Relaxed surfaces of ZrMg (P4/mmm)

Miller indices refer to the conventional cell with roughly a = 3.2 Å, c = 4.5 Å. A slab's termination, or an adsorbate's site, needn't be the most stable one. Unless it was free, the lattice is the bulk crystal's, which may come from another functional.

A (001) slab (12 Mg and 12 Zr atoms), relaxed in r2SCAN with the first 8 atoms held:
24
Lattice="3.1597 0 0 0 12.3762 0 0 0 26.4784" pbc="T T F"
Mg 1.58 1.547 12.091
Mg 1.58 4.641 12.091
Mg 1.58 7.735 12.091
Mg 1.58 10.829 12.091
Zr 0 3.116 14.387
Zr 0 6.166 14.387
Zr 0 9.304 14.387
Zr 0 12.355 14.387
Mg 1.58 1.547 7.638
Mg 1.58 4.641 7.611
Mg 1.58 7.735 7.638
Mg 1.58 10.829 7.611
Zr 0 3.12 9.797
Zr 0 6.162 9.797
Zr 0 9.308 9.797
Zr 0 12.351 9.797
Mg 1.58 1.547 16.678
Mg 1.58 4.641 16.678
Mg 1.58 7.735 16.678
Mg 1.58 10.829 16.678
Zr 0 3.108 18.924
Zr 0 6.174 18.924
Zr 0 9.296 18.924
Zr 0 12.362 18.924

A (110) slab (20 Mg and 20 Zr atoms), relaxed in r2SCAN:
40
Lattice="9.1827 0 0 4.5913 8.8446 0 0 0 23.8736" pbc="T T F"
Mg 2.296 0.3 7.494
Mg 6.887 0.3 7.494
Mg 6.887 4.72 7.522
Mg 11.478 4.72 7.522
Zr 4.591 2.53 7.692
Zr 9.183 2.53 7.692
Zr 4.591 6.946 7.676
Zr 9.183 6.946 7.676
Zr 4.591 0.236 9.695
Zr 9.183 0.236 9.695
Mg 2.296 2.44 9.746
Mg 6.887 2.44 9.746
Zr 4.591 4.679 9.744
Zr 9.183 4.679 9.744
Mg 6.887 6.873 9.732
Mg 11.478 6.873 9.732
Mg 2.296 0.139 11.937
Mg 6.887 0.139 11.937
Zr 4.591 2.351 11.948
Zr 9.183 2.351 11.948
Mg 6.887 4.561 11.937
Mg 11.478 4.561 11.937
Zr 4.591 6.772 11.926
Zr 9.183 6.772 11.926
Mg 2.296 2.25 14.142
Mg 6.887 2.25 14.142
Zr 4.591 4.444 14.129
Zr 9.183 4.444 14.129
Mg 6.887 6.683 14.128
Mg 11.478 6.683 14.128
Zr 4.591 0.042 14.178
Zr 9.183 0.042 14.178
Zr 4.591 2.177 16.198
Zr 9.183 2.177 16.198
Zr 4.591 6.593 16.182
Zr 9.183 6.593 16.182
Mg 2.296 4.403 16.352
Mg 6.887 4.403 16.352
Mg 6.887 8.823 16.38
Mg 11.478 8.823 16.38

A (100) slab (8 Mg and 8 Zr atoms), relaxed in r2SCAN with the first 8 atoms held:
16
Lattice="3.1597 0 0 0 9.1827 0 0 0 25.8075" pbc="T T F"
Zr 0 0 10.551
Zr 0 4.591 10.551
Mg 1.58 2.296 12.119
Mg 1.58 6.887 12.119
Zr 0 0 13.688
Zr 0 4.591 13.688
Mg 1.58 2.296 15.213
Mg 1.58 6.887 15.213
Zr 0 0 7.681
Zr 0 4.591 7.681
Mg 1.58 2.296 9.027
Mg 1.58 6.887 9.027
Zr 0 0 16.725
Zr 0 4.591 16.725
Mg 1.58 2.296 18.325
Mg 1.58 6.887 18.325

A (113) slab (36 Mg and 36 Zr atoms), relaxed in r2SCAN:
72
Lattice="8.3281 0 0 -4.4009 17.133 0 0 0 26.3073" pbc="T T F"
Zr 1.434 0.45 7.836
Zr -0.766 9.016 7.836
Mg 4.084 3.363 8.096
Mg 2.911 7.8 8.089
Mg 1.884 11.93 8.096
Mg 0.71 16.366 8.089
Zr 1.168 2.945 8.829
Zr -1.032 11.511 8.829
Zr 0.219 6.71 8.858
Zr -1.981 15.276 8.858
Mg 6.592 1.739 9.313
Mg 5.447 6.23 9.268
Mg 4.392 10.306 9.313
Mg 3.247 14.796 9.268
Zr 3.455 0.994 9.983
Zr 1.255 9.561 9.983
Zr 2.453 5.294 10.066
Zr 0.253 13.86 10.066
Mg 0.549 0.205 10.671
Mg -0.612 4.469 10.746
Mg -1.652 8.771 10.671
Mg -2.813 13.035 10.746
Zr 4.723 3.661 11.143
Zr 2.522 12.228 11.143
Zr 3.588 7.892 11.218
Zr 1.388 16.458 11.218
Mg 1.708 2.823 11.936
Mg -0.492 11.389 11.936
Mg 0.591 7.1 11.97
Mg -1.609 15.667 11.97
Zr 7.016 1.961 12.506
Zr 5.883 6.305 12.459
Zr 4.815 10.527 12.506
Zr 3.683 14.872 12.459
Mg 3.981 1.166 13.154
Mg 2.881 5.45 13.154
Mg 1.781 9.733 13.154
Mg 0.68 14.016 13.154
Zr 0.947 0.372 13.801
Zr -0.121 4.594 13.849
Zr -1.254 8.938 13.801
Zr -2.322 13.16 13.849
Mg 5.17 3.799 14.337
Mg 2.97 12.365 14.337
Mg 4.054 8.076 14.371
Mg 1.853 16.643 14.371
Zr 2.173 3.007 15.089
Zr -0.027 11.574 15.089
Zr 1.039 7.238 15.164
Zr -1.162 15.805 15.164
Mg 7.414 2.128 15.636
Mg 6.374 6.43 15.561
Mg 5.213 10.694 15.636
Mg 4.174 14.997 15.561
Zr 3.308 5.606 16.241
Zr 1.108 14.172 16.241
Zr 4.507 1.339 16.324
Zr 2.306 9.905 16.324
Mg 1.37 0.593 16.994
Mg 0.315 4.669 17.039
Mg -0.831 9.16 16.994
Mg -1.886 13.236 17.039
Zr 5.543 4.19 17.449
Zr 3.342 12.756 17.449
Zr 4.594 7.954 17.479
Zr 2.393 16.521 17.479
Mg 2.851 3.1 18.219
Mg 1.677 7.536 18.212
Mg 0.651 11.666 18.219
Mg -0.523 16.102 18.212
Zr 6.528 1.883 18.471
Zr 4.327 10.45 18.471

A (302) slab (24 Mg and 24 Zr atoms, net moment 7.4 μB), relaxed in r2SCAN:
48
Lattice="3.1597 0 0 0 30.2004 0 0 0 26.2893" pbc="T T F"
Mg 1.58 26.527 7.683
Zr 0 23.725 8.113
Zr 0 8.487 8.226
Mg 1.58 5.704 8.338
Mg 1.58 20.874 8.286
Zr 0 18.066 8.894
Zr 0 2.927 8.955
Mg 1.58 0.088 9.198
Mg 1.58 15.246 9.26
Zr 0 12.511 9.984
Zr 0 27.673 10.108
Mg 1.58 9.859 10.444
Mg 1.58 24.999 10.455
Zr 0 7.094 10.721
Zr 0 22.267 10.693
Mg 1.58 19.505 11.13
Mg 1.58 4.338 11.218
Zr 0 1.58 11.581
Zr 0 16.765 11.553
Mg 1.58 14.085 12.238
Mg 1.58 29.15 12.351
Zr 0 11.353 12.711
Zr 0 26.427 12.79
Mg 1.58 8.568 13.145
Mg 1.58 23.669 13.145
Zr 0 20.911 13.5
Zr 0 5.784 13.579
Mg 1.58 18.187 13.938
Mg 1.58 3.051 14.051
Zr 0 0.372 14.737
Zr 0 15.556 14.708
Mg 1.58 12.799 15.072
Mg 1.58 27.832 15.159
Zr 0 10.043 15.569
Zr 0 25.07 15.597
Mg 1.58 7.278 15.845
Mg 1.58 22.338 15.834
Zr 0 19.665 16.181
Zr 0 4.625 16.305
Mg 1.58 1.89 17.029
Mg 1.58 17.048 17.091
Zr 0 14.21 17.335
Zr 0 29.272 17.395
Mg 1.58 11.433 17.952
Mg 1.58 26.463 18.003
Zr 0 8.649 18.063
Zr 0 23.612 18.177
Mg 1.58 20.81 18.606

A (302) slab (12 Mg and 12 Zr atoms, net moment 1.1 μB), relaxed in r2SCAN with the first 10 atoms held:
24
Lattice="3.1597 0 0 0 15.1002 0 0 0 25.7991" pbc="T T F"
Zr 0 7.117 10.773
Mg 1.58 4.38 11.263
Zr 0 1.643 11.753
Mg 1.58 14.024 12.204
Zr 0 11.305 12.654
Mg 1.58 8.568 13.145
Zr 0 5.831 13.635
Mg 1.58 3.112 14.085
Zr 0 0.393 14.536
Mg 1.58 12.756 15.026
Mg 1.58 11.204 7.583
Zr 0 8.457 8.097
Mg 1.58 5.667 8.4
Zr 0 2.919 9.08
Mg 1.58 0.127 9.31
Zr 0 12.517 9.959
Mg 1.58 9.829 10.385
Zr 0 10.053 15.565
Mg 1.58 7.315 15.878
Zr 0 4.684 16.354
Mg 1.58 1.899 16.919
Zr 0 14.199 17.22
Mg 1.58 11.465 17.934
Zr 0 8.681 18.08

A (102) slab (16 Mg and 16 Zr atoms), relaxed in r2SCAN:
32
Lattice="3.1597 0 0 0 15.4108 0 0 0 29.749" pbc="T T F"
Mg 1.58 7.892 7.577
Zr 0 2.453 8.593
Zr 0 10.387 8.559
Mg 1.58 13.136 9.237
Mg 1.58 5.232 9.285
Zr 0 7.917 10.225
Zr 0 0.294 10.399
Mg 1.58 2.866 11.23
Mg 1.58 10.543 11.202
Zr 0 13.181 12.012
Zr 0 5.454 12.128
Mg 1.58 8.076 13.045
Mg 1.58 0.36 13.084
Zr 0 2.999 13.95
Zr 0 10.716 13.941
Mg 1.58 13.3 14.849
Mg 1.58 5.593 14.906
Zr 0 0.484 15.804
Zr 0 8.178 15.813
Mg 1.58 3.123 16.669
Mg 1.58 10.818 16.709
Zr 0 13.44 17.627
Zr 0 5.713 17.742
Mg 1.58 0.617 18.523
Mg 1.58 8.351 18.552
Zr 0 3.189 19.355
Zr 0 10.975 19.529
Mg 1.58 5.757 20.517
Mg 1.58 13.661 20.469
Zr 0 1.029 21.16
Zr 0 8.506 21.194
Mg 1.58 11.001 22.177

A (104) slab (20 Mg and 20 Zr atoms), relaxed in r2SCAN:
40
Lattice="3.1597 0 0 0 26.4008 0 0 0 25.7617" pbc="T T F"
Mg 1.58 21.481 7.615
Zr 0 26.143 8.16
Zr 0 12.831 8.372
Mg 1.58 5.53 8.533
Mg 1.58 18.426 8.602
Zr 0 10.234 9.326
Zr 0 23.569 9.306
Mg 1.58 2.313 9.363
Mg 1.58 15.358 9.604
Zr 0 20.626 10.124
Zr 0 7.528 10.317
Mg 1.58 25.765 10.777
Zr 0 4.62 11.03
Mg 1.58 12.423 10.97
Zr 0 17.685 11.18
Mg 1.58 22.832 11.907
Mg 1.58 9.627 12.037
Zr 0 1.659 12.102
Zr 0 14.743 12.341
Mg 1.58 6.745 12.88
Mg 1.58 19.945 12.88
Zr 0 25.147 13.418
Mg 1.58 3.862 13.724
Zr 0 11.83 13.658
Mg 1.58 17.058 13.853
Zr 0 22.205 14.579
Zr 0 8.87 14.731
Mg 1.58 1.066 14.789
Mg 1.58 14.126 14.982
Zr 0 5.961 15.444
Zr 0 19.264 15.636
Mg 1.58 24.532 16.155
Zr 0 3.255 16.434
Mg 1.58 11.177 16.397
Zr 0 16.322 16.453
Mg 1.58 7.959 17.228
Mg 1.58 21.464 17.158
Zr 0 0.657 17.388
Zr 0 13.749 17.599
Mg 1.58 18.409 18.145
